Relaxed structures from a DFT study of an O vacancy near the interface of amorphous Al2O3 on amorphous SiO2

They can include metastable forms and reference structures, such as a clean host or a free molecule. Learned potentials proposed many of the starting structures, and made any amorphous part.

A periodic cell (Al52O147Si35, charge -1, net moment 1 μB), relaxed in HSE06:
234
Lattice="11 0 0 0 11 0 0 0 24.3453" pbc="T T T"
Al 2.326 8.697 0.038
Al 5.318 1.005 0.162
Al 2.497 2.942 0.159
Si 7.101 7.414 0.197
O 2.95 6.16 0.293
O 4.147 8.669 0.265
O 1.027 2.009 0.393
O 4.055 2.176 0.546
Si 8.899 5.188 0.457
Al 6 4.802 0.589
O 2.504 10.384 0.665
Al 0.983 0.28 0.804
Al 10.503 2.861 0.902
O 6.056 6.551 1.147
O 9.405 1.605 1.202
O 7.65 4.386 1.18
Al 9.807 7.807 1.226
O 8.035 8.36 1.175
O 1.812 8.042 1.609
O 9.527 6.091 1.684
O 5.175 0.21 1.764
O 2.589 3.702 1.787
Al 4.098 9.798 1.758
Al 2.344 6.368 1.921
O 5.418 4.115 2.075
Al 4.131 2.982 2.212
O 10.876 3.641 2.439
O 0.669 10.915 2.519
Al 8.503 1.336 2.608
O 5.588 8.627 2.621
O 10.444 8.641 2.562
Al 7.295 9.184 2.701
Al 5.366 6.849 2.838
O 7.494 10.903 2.808
Al 1.265 9.22 2.855
Al 7.106 4.174 3.024
O 1.17 5.612 3.005
O 7.079 2.329 3.146
Al 10.278 5.239 3.092
Al 1.485 3.756 3.221
O 3.646 6.532 3.174
O 3.075 9.837 3.19
Al 5.901 0.921 3.304
O 4.401 2.022 3.652
O 8.712 4.47 3.761
Al 0.347 0.894 3.943
O 6.286 5.702 3.865
O 9.651 1.457 3.961
O 1.604 2.089 3.957
O 8.121 8.342 3.962
Al 10.114 8.185 4.312
O 2.795 4.116 4.389
O 10.08 6.419 4.388
O 0.958 8.553 4.438
O 5.498 10.781 4.649
Al 3.78 10.289 4.725
Al 2.989 5.812 4.76
Al 3.131 2.395 5.002
Al 9.43 2.535 5.364
O 10.801 3.624 5.441
Al 9.083 5.319 5.456
O 0.358 10.961 5.461
O 3.018 0.61 5.615
Al 7.614 8.234 5.646
Al 6.12 5.942 5.716
O 3.36 8.861 5.681
O 4.348 5.679 5.818
O 7.846 6.479 5.957
O 5.883 7.77 5.982
Al 1.584 8.349 6.045
O 8.37 3.722 6.122
O 1.988 6.59 6.104
O 7.902 9.973 6.135
Al 6.442 0.007 6.207
Al 9.668 10.502 6.254
O 6.556 1.666 6.445
Al 1.651 0.195 6.637
O 9.516 1.297 6.608
O 3.446 3.015 6.7
O 10.154 5.674 6.913
Al 4.581 8.541 6.878
O 6.063 4.548 6.956
Al 7.081 3.134 7.131
Al 10.848 4.098 7.128
O 5.519 9.985 7.243
Al 4.333 4.529 7.271
Al 10.313 7.371 7.375
O 1.708 9.62 7.463
O 1.259 1.503 7.715
O 1.459 4.294 7.75
Al 1.936 5.969 7.801
O 10.043 10.51 8.046
Al 10.489 1.313 8.248
Al 2.447 2.861 8.262
O 3.595 5.853 8.345
O 10.057 3.079 8.372
O 0.692 7.011 8.536
O 8.975 8.004 8.47
O 3.994 8.699 8.568
O 8.281 5.358 8.828
O 7.239 3 8.937
O 4.225 3.595 8.987
Al 5.716 9.53 8.973
Al 2.443 9.371 9.074
Al 8.947 9.655 9.119
Al 7.849 6.904 9.297
O 7.33 10.317 9.261
Al 8.838 3.865 9.402
O 6.303 7.838 9.51
O 5.077 0.041 9.722
Al 5.8 3.57 9.841
O 1.941 2.723 9.97
O 2.465 10.841 10.031
O 10.859 0.992 10.109
Al 3.76 5.316 10.155
O 1.856 5.424 10.279
Al 0.802 6.852 10.302
O 5.623 5.208 10.435
O 1.961 8.222 10.415
Al 6.69 0.595 10.463
O 9.555 9.822 10.726
Al 1.588 1.217 10.801
O 8.316 1.175 10.847
O 9.754 4.037 10.892
Si 9.677 0.362 11.114
O 5.901 2.356 11.147
O 7.873 6.794 11.075
O 4.092 6.874 11.107
Al 5.961 6.917 11.149
Al 4.061 10.799 11.14
O 10.429 7.197 11.23
Al 1.587 3.919 11.334
Si 3.03 7.958 11.68
O 3.373 4.088 11.766
O 5.872 10.875 11.927
O 3.752 9.312 11.966
O 3.135 0.96 12.104
Si 9.117 7.032 12.122
O 0.958 2.305 12.197
O 7.584 3.935 12.256
Si 9.17 4.222 12.38
O 10.185 0.562 12.638
Si 6.442 2.904 12.625
O 0.953 4.889 12.671
O 6.097 7.706 12.734
O 2.123 7.301 12.828
O 9.27 5.692 13.014
O 8.656 8.187 13.159
Si 10.775 1.935 13.274
O 9.734 3.131 13.406
O 5.344 3.783 13.424
Si 3.743 3.958 13.354
Si 6.151 0.188 13.485
O 6.911 1.631 13.515
Si 1.706 5.926 13.611
Si 3.296 1.049 13.729
Si 7.142 8.353 13.761
O 3.145 2.621 14.077
O 3.109 5.233 14.133
O 6.953 9.954 14.096
O 4.718 0.44 14.19
O 2.2 0.151 14.495
O 0.148 1.637 14.807
O 0.726 6.393 14.791
O 7.038 7.67 15.23
Si 1.086 0.59 15.579
O 0.287 10.328 16.142
Si 0.008 6.503 16.207
O 9.829 5.413 16.446
O 10.358 7.968 16.445
O 1.795 1.325 16.805
Si 6.875 7.809 16.818
O 1.149 6.277 17.315
O 5.41 7.271 17.252
Si 10.709 9.318 17.252
O 7.116 9.388 17.254
O 7.806 6.699 17.541
O 8.171 1.171 17.593
O 1.708 3.741 17.719
Si 8.855 5.501 17.745
O 8.206 3.996 17.939
O 3.226 8.311 17.931
O 9.458 9.965 18.02
Si 7.972 10.562 18.032
Si 1.866 2.204 18.128
Si 1.866 5.237 18.291
O 3.425 5.676 18.296
Si 4.232 7.093 18.307
O 0.732 8.985 18.441
Si 8.033 2.504 18.579
O 3.305 1.967 18.83
O 9.746 6.048 18.99
Si 2.219 8.968 19.002
O 0.76 1.686 19.214
O 6.556 2.264 19.235
O 2.654 10.473 19.294
O 7.266 10.72 19.491
O 1.112 5.251 19.736
O 9.082 2.435 19.835
Si 3.342 0.772 19.924
O 4.73 7.235 19.857
Si 6.367 0.915 20.135
O 4.849 0.426 20.242
Si 10.662 5.748 20.293
O 2.336 8.056 20.335
Si 0.816 1.408 20.824
O 9.72 4.708 21.083
Si 3.677 7.513 21.07
O 2.402 1.23 21.185
Si 9.588 3.136 21.222
O 10.986 0.138 21.344
O 10.948 6.867 21.388
O 6.741 1.223 21.637
O 0.094 2.639 21.567
O 3.418 6.23 21.991
O 4.293 8.71 21.962
O 9.932 9.019 22.183
O 8.569 2.828 22.428
Si 0 7.881 22.632
Si 10.165 10.544 22.623
O 8.751 0.26 22.89
Si 7.735 1.508 22.856
O 1.517 8.362 22.926
O 2.562 4.017 23.194
Si 3.482 5.326 23.337
Si 5.035 9.153 23.295
O 6.426 8.323 23.433
O 5.16 10.716 23.39
O 5.031 4.87 23.558
O 8.008 6.233 23.881
O 10.972 10.521 24.005
O 10.465 7.37 24.063
O 6.827 1.77 24.155
O 9.995 4.208 24.249

A periodic cell (Al52O147Si35, charge -2), relaxed in HSE06:
234
Lattice="11 0 0 0 11 0 0 0 24.3453" pbc="T T T"
Al 5.314 1.081 0.102
Al 2.457 2.994 0.111
O 3.99 8.794 0.082
Si 7.054 7.464 0.23
O 0.956 2.082 0.308
O 4.023 2.225 0.417
O 3.033 6.161 0.395
Si 8.847 5.248 0.488
O 2.417 10.529 0.63
Al 5.965 4.885 0.679
Al 0.869 0.374 0.796
Al 10.466 2.935 0.895
O 9.408 1.637 1.208
O 7.627 4.428 1.216
O 8.003 8.463 1.15
O 6.1 6.609 1.269
Al 9.765 7.872 1.265
O 1.833 8.152 1.585
O 5.112 0.367 1.728
O 9.488 6.155 1.703
Al 4.003 9.919 1.677
O 2.57 3.623 1.778
Al 2.453 6.521 1.993
Al 4.118 2.921 2.148
O 5.405 4.044 2.066
O 5.343 8.83 2.27
O 10.886 3.694 2.426
Al 7.036 9.289 2.542
O 0.588 10.97 2.504
Al 8.482 1.36 2.609
O 10.434 8.64 2.622
O 7.455 10.934 2.792
O 1.223 5.668 2.937
Al 1.24 9.29 2.851
Al 5.575 7.074 3.044
Al 7.079 4.185 3.08
Al 10.296 5.285 3.066
O 7.076 2.343 3.188
Al 1.507 3.814 3.196
O 3.004 9.975 3.153
Al 5.854 0.976 3.307
O 3.753 6.667 3.272
O 4.36 2.047 3.656
O 8.739 4.477 3.754
O 7.066 8.054 3.753
Al 0.324 0.936 3.947
O 6.229 5.572 3.945
O 9.626 1.477 3.959
O 1.567 2.139 3.971
O 2.781 4.159 4.399
O 10.14 6.412 4.397
Al 10.264 8.178 4.449
O 1.045 8.589 4.438
O 5.445 10.802 4.619
Al 3.725 10.316 4.703
Al 3.094 5.837 4.78
Al 3.103 2.43 4.999
Al 9.397 2.563 5.35
Al 9.117 5.312 5.449
Al 7.623 8.215 5.446
O 0.298 10.955 5.449
O 10.777 3.627 5.471
O 2.966 0.633 5.602
O 3.37 8.887 5.679
Al 6.159 5.904 5.787
O 4.389 5.611 5.882
O 7.88 6.476 5.886
O 7.842 9.995 6.006
O 8.336 3.732 6.114
O 2.067 6.587 6.11
O 5.909 7.707 6.131
Al 1.553 8.331 6.092
Al 6.392 0.013 6.172
Al 9.583 10.522 6.187
O 6.514 1.669 6.448
Al 1.615 0.187 6.626
O 9.462 1.311 6.589
O 3.441 3.006 6.72
O 10.156 5.671 6.938
Al 4.587 8.551 6.874
O 6.095 4.54 7.073
Al 7.09 3.108 7.151
Al 10.847 4.099 7.151
O 5.501 10.011 7.25
Al 4.36 4.495 7.317
Al 10.421 7.371 7.375
O 1.75 9.656 7.497
O 1.228 1.5 7.706
O 1.457 4.283 7.777
Al 1.978 5.949 7.78
O 10.002 10.502 7.984
Al 10.458 1.298 8.211
Al 2.433 2.842 8.26
O 10.052 3.06 8.377
O 3.607 5.814 8.39
O 9.033 7.975 8.46
O 0.744 6.941 8.583
O 4.022 8.674 8.583
O 8.274 5.324 8.849
O 7.264 2.942 8.962
O 4.245 3.558 9.024
Al 5.736 9.505 8.961
Al 2.477 9.355 9.086
Al 8.964 9.624 9.089
Al 7.889 6.893 9.279
O 7.35 10.294 9.254
Al 8.842 3.838 9.413
O 6.344 7.823 9.532
O 5.097 0.003 9.748
Al 5.826 3.538 9.854
O 1.956 2.695 9.978
O 10.861 0.959 10.088
O 2.485 10.81 10.071
Al 3.791 5.284 10.175
Al 0.857 6.811 10.331
O 1.904 5.385 10.361
O 2.002 8.197 10.437
Al 6.709 0.558 10.469
O 5.653 5.171 10.467
O 9.584 9.782 10.696
Al 1.586 1.186 10.783
O 8.331 1.128 10.876
O 9.754 4 10.906
Si 9.695 0.318 11.101
O 4.137 6.849 11.124
O 7.927 6.776 11.072
Al 6.008 6.889 11.147
O 5.926 2.327 11.172
Al 4.082 10.765 11.165
O 10.493 7.162 11.275
Al 1.634 3.876 11.369
Si 3.069 7.926 11.696
O 3.409 4.025 11.815
O 5.902 10.839 11.946
O 3.775 9.284 12.009
O 3.187 0.942 12.131
Si 9.16 6.997 12.13
O 0.981 2.255 12.195
O 7.594 3.914 12.302
Si 9.183 4.186 12.395
O 10.218 0.509 12.626
Si 6.461 2.867 12.649
O 0.988 4.818 12.728
O 6.145 7.668 12.743
O 2.169 7.246 12.841
O 9.299 5.655 13.028
O 8.701 8.149 13.178
Si 10.793 1.887 13.263
O 9.751 3.08 13.406
Si 3.768 3.904 13.401
Si 6.185 0.151 13.5
O 6.943 1.594 13.537
O 5.368 3.725 13.479
Si 1.744 5.881 13.633
Si 3.335 1.004 13.75
Si 7.185 8.32 13.768
O 3.167 2.57 14.129
O 6.996 9.92 14.109
O 4.756 0.396 14.223
O 3.141 5.187 14.178
O 2.231 0.095 14.501
O 0.171 1.592 14.796
O 0.764 6.38 14.805
O 7.071 7.647 15.245
Si 1.118 0.561 15.571
Si 0.03 6.491 16.209
O 0.305 10.323 16.166
O 9.836 5.415 16.435
O 10.387 7.958 16.45
O 1.845 1.321 16.774
Si 6.881 7.785 16.828
O 5.418 7.221 17.238
O 1.15 6.248 17.333
Si 10.722 9.307 17.265
O 7.108 9.365 17.279
O 8.195 1.148 17.576
O 7.818 6.688 17.563
Si 8.875 5.493 17.743
O 1.641 3.705 17.759
O 8.236 3.983 17.915
O 3.208 8.22 17.89
O 9.457 9.934 18.027
Si 7.977 10.547 18.039
Si 1.856 2.163 18.12
Si 1.857 5.203 18.31
O 3.429 5.599 18.276
Si 4.231 7.022 18.285
O 0.745 8.987 18.457
Si 8.055 2.491 18.552
O 3.288 1.968 18.849
O 9.77 6.035 18.987
Si 2.251 8.934 18.968
O 0.752 1.558 19.162
O 6.563 2.269 19.171
O 2.762 10.429 19.186
O 7.276 10.738 19.497
O 9.092 2.421 19.815
O 1.126 5.26 19.764
O 4.729 7.173 19.829
Si 3.355 0.733 19.897
Si 6.379 0.951 20.119
O 4.867 0.46 20.248
Si 10.664 5.74 20.309
O 2.362 8.057 20.32
Si 0.802 1.353 20.786
O 9.707 4.69 21.068
Si 3.72 7.55 21.058
O 2.373 1.099 21.153
Si 9.641 3.113 21.194
O 10.875 0.179 21.353
O 0.185 2.679 21.45
O 10.92 6.85 21.417
O 6.765 1.347 21.594
O 4.38 8.817 21.807
O 3.465 6.348 22.073
O 9.883 9.012 22.146
O 8.719 2.736 22.447
Si 10.956 7.898 22.638
Si 10.083 10.528 22.625
O 8.638 0.174 22.901
Si 7.743 1.511 22.852
O 1.463 8.424 22.877
O 2.573 4.12 23.187
Si 5.002 9.216 23.223
O 5.221 10.772 23.343
Si 3.526 5.401 23.398
O 6.342 8.32 23.45
O 5.079 4.949 23.585
O 7.979 6.298 23.905
O 10.907 10.531 23.998
O 6.841 1.827 24.133
O 10.445 7.453 24.096
O 9.944 4.281 24.255
Al 2.215 8.858 24.337

A periodic cell (Al52O148Si35), relaxed in r2SCAN:
235
Lattice="11 0 0 0 11 0 0 0 24.3453" pbc="T T T"
O 3.028 6.27 0.132
Al 2.671 2.999 0.236
Al 2.528 8.168 0.193
Al 5.339 0.967 0.288
Si 7.235 7.339 0.257
O 4.343 8.564 0.413
Si 9.04 5.081 0.494
O 1.297 1.949 0.573
Al 6.103 4.704 0.609
O 4.134 2.187 0.791
Al 1.183 0.16 0.883
Al 10.728 2.785 0.944
O 2.456 9.915 1.043
O 9.546 1.593 1.192
O 7.764 4.293 1.215
O 6.184 6.45 1.185
Al 9.961 7.691 1.236
O 8.181 8.21 1.292
O 2.753 4.089 1.681
O 9.717 5.962 1.732
O 5.232 0.046 1.81
O 1.898 7.625 1.775
Al 2.509 5.94 1.917
Al 4.304 9.556 1.987
O 5.523 4.117 2.164
Al 8.568 1.223 2.515
Al 4.083 3.191 2.503
O 0.116 3.6 2.469
O 10.599 8.631 2.493
O 0.83 10.862 2.616
O 7.605 10.79 2.731
O 5.795 8.441 2.801
Al 1.6 9.131 2.783
Al 7.484 9.064 2.822
Al 5.517 6.664 2.886
Al 7.172 4.044 3.032
O 7.162 2.216 3.146
O 3.813 6.33 3.141
Al 10.435 5.127 3.181
Al 5.957 0.813 3.276
O 1.396 5.522 3.411
O 3.358 9.56 3.47
O 4.496 1.912 3.678
Al 1.349 3.665 3.785
O 8.825 4.247 3.754
O 9.702 1.373 3.912
Al 0.38 0.778 3.99
O 6.411 5.59 4.029
O 8.408 8.416 4.132
O 1.643 1.956 4.226
Al 10.301 8.107 4.169
O 3.09 3.919 4.295
O 10.057 6.386 4.335
O 1.097 8.483 4.392
Al 2.892 5.747 4.639
O 5.675 10.69 4.613
Al 3.29 2.058 5.021
Al 9.498 2.775 4.956
O 10.943 3.926 5.017
Al 4.136 9.874 5.141
Al 9.069 5.387 5.407
O 0.331 10.859 5.494
O 3.137 0.288 5.713
O 4.27 5.822 5.838
Al 6.164 5.854 5.909
O 3.474 8.351 5.873
O 7.834 6.543 5.965
Al 1.674 8.17 5.982
Al 8.314 8.259 5.976
O 10.111 8.552 5.96
O 8.428 3.753 6.053
O 8.1 10.06 6.109
O 1.745 6.424 6.204
Al 6.547 10.875 6.172
Al 9.858 10.302 6.292
O 6.741 1.518 6.486
O 10.237 2.016 6.457
Al 1.681 0.012 6.641
O 3.431 2.833 6.635
O 5.926 4.274 6.759
Al 10.698 3.767 6.94
O 10.064 5.465 6.925
O 5.399 9.774 6.877
Al 7.155 3.049 7.009
Al 4.186 4.416 7.093
Al 4.168 7.391 7.274
O 1.486 9.378 7.403
O 5.875 6.893 7.476
O 1.347 4.049 7.563
O 1.364 1.27 7.798
Al 1.535 5.763 7.927
O 8.6 8.144 8.034
O 9.834 10.789 7.97
Al 10.551 1.434 8.235
Al 2.405 2.717 8.195
O 3.382 5.958 8.178
Al 9.552 6.63 8.156
O 9.99 3.137 8.539
O 3.762 8.648 8.556
Al 5.405 9.616 8.645
O 0.239 6.796 8.706
O 7.242 3.178 8.806
O 4.026 3.64 8.834
Al 8.673 9.72 8.891
O 7.087 10.469 8.908
O 8.282 5.648 8.955
Al 2.193 9.212 9.07
Al 6.717 6.637 9.184
O 4.859 0.144 9.509
Al 5.681 3.592 9.528
Al 8.772 3.972 9.466
O 5.963 8.236 9.718
O 5.567 5.314 9.804
O 1.869 2.626 9.908
O 1.765 5.306 9.894
Al 3.686 5.338 9.991
O 2.258 10.678 10.039
O 10.779 0.992 10.09
Al 6.536 0.625 10.213
Al 0.534 6.6 10.511
O 1.762 8.016 10.455
O 9.275 9.879 10.523
O 8.155 1.244 10.652
Al 1.474 1.159 10.783
O 5.717 2.448 10.882
O 9.895 4.263 10.85
Si 9.493 0.401 10.973
O 9.984 7.218 10.997
Al 3.94 10.781 10.963
Al 1.45 3.93 11.114
O 7.311 6.892 11.133
O 4.017 6.742 11.192
Al 5.67 7.748 11.406
O 3.241 4.14 11.55
Si 2.935 7.904 11.62
O 3.928 9.144 11.58
O 5.804 10.938 11.746
O 7.606 3.901 11.758
O 2.985 0.858 12.022
Si 8.712 7.112 11.969
O 0.856 2.438 12.166
O 0.922 5.48 12.152
Si 6.351 3.049 12.294
Si 9.102 4.34 12.269
O 9.99 0.665 12.51
O 8.971 5.79 12.915
O 5.327 4.066 13.046
O 2.183 7.589 13.005
O 8.512 8.325 13.027
Si 3.704 4.047 13.115
O 5.888 8.144 13.069
Si 10.63 1.998 13.196
Si 6.124 0.332 13.301
O 6.756 1.836 13.272
O 9.641 3.263 13.325
Si 1.621 6.13 13.493
Si 3.261 1.077 13.634
O 3.261 2.676 13.862
O 2.918 5.226 13.909
Si 7.167 8.659 13.883
O 4.68 0.424 14.024
O 7.092 10.296 14.037
O 2.16 0.287 14.484
O 0.018 1.643 14.712
O 0.566 6.33 14.673
O 7.244 7.986 15.339
Si 1.012 0.689 15.56
O 0.299 10.388 16.148
Si 10.991 6.543 16.176
O 10.396 8.032 16.416
O 9.811 5.479 16.493
O 1.68 1.483 16.765
Si 6.947 7.972 16.921
O 1.218 6.331 17.189
O 5.461 7.393 17.2
Si 10.748 9.363 17.273
O 7.119 9.531 17.423
O 7.851 6.826 17.622
O 8.239 1.276 17.709
O 1.792 3.842 17.683
Si 8.872 5.593 17.825
O 3.276 8.42 17.939
O 8.209 4.099 18.037
Si 1.874 2.307 18.122
O 9.511 10.023 18.057
Si 1.929 5.342 18.239
Si 8.046 10.675 18.166
O 3.486 5.794 18.25
Si 4.298 7.209 18.284
O 0.776 8.983 18.449
Si 8.066 2.607 18.699
O 3.329 1.996 18.766
Si 2.262 9.033 19.035
O 9.794 6.12 19.05
O 0.774 1.857 19.241
O 2.635 10.559 19.304
O 6.592 2.35 19.352
O 7.387 10.834 19.646
O 1.183 5.359 19.685
O 4.83 7.339 19.823
Si 3.377 0.845 19.912
O 9.12 2.545 19.945
O 4.883 0.479 20.237
Si 6.404 0.992 20.247
Si 10.753 5.823 20.327
O 2.446 8.14 20.378
Si 0.85 1.482 20.84
Si 3.793 7.535 21.071
O 2.449 1.335 21.17
O 9.861 4.78 21.178
O 0.044 0.154 21.257
Si 9.63 3.215 21.348
O 0.081 6.969 21.376
O 0.108 2.632 21.698
O 6.713 1.289 21.77
O 3.544 6.154 21.863
O 4.433 8.611 22.085
O 10.067 9.07 22.298
O 8.549 2.929 22.52
Si 10.287 10.628 22.617
Si 0.144 7.913 22.683
O 8.857 0.347 22.869
Si 7.781 1.549 22.945
O 1.661 8.33 23.049
O 2.689 3.983 23.187
Si 3.599 5.307 23.245
Si 5.147 9.118 23.418
O 6.586 8.335 23.544
O 5.151 10.697 23.473
O 5.13 4.847 23.578
O 8.147 6.152 23.939
O 0.169 10.717 23.941
O 10.573 7.28 24.056
O 6.885 1.719 24.285
O 10.166 4.121 24.294
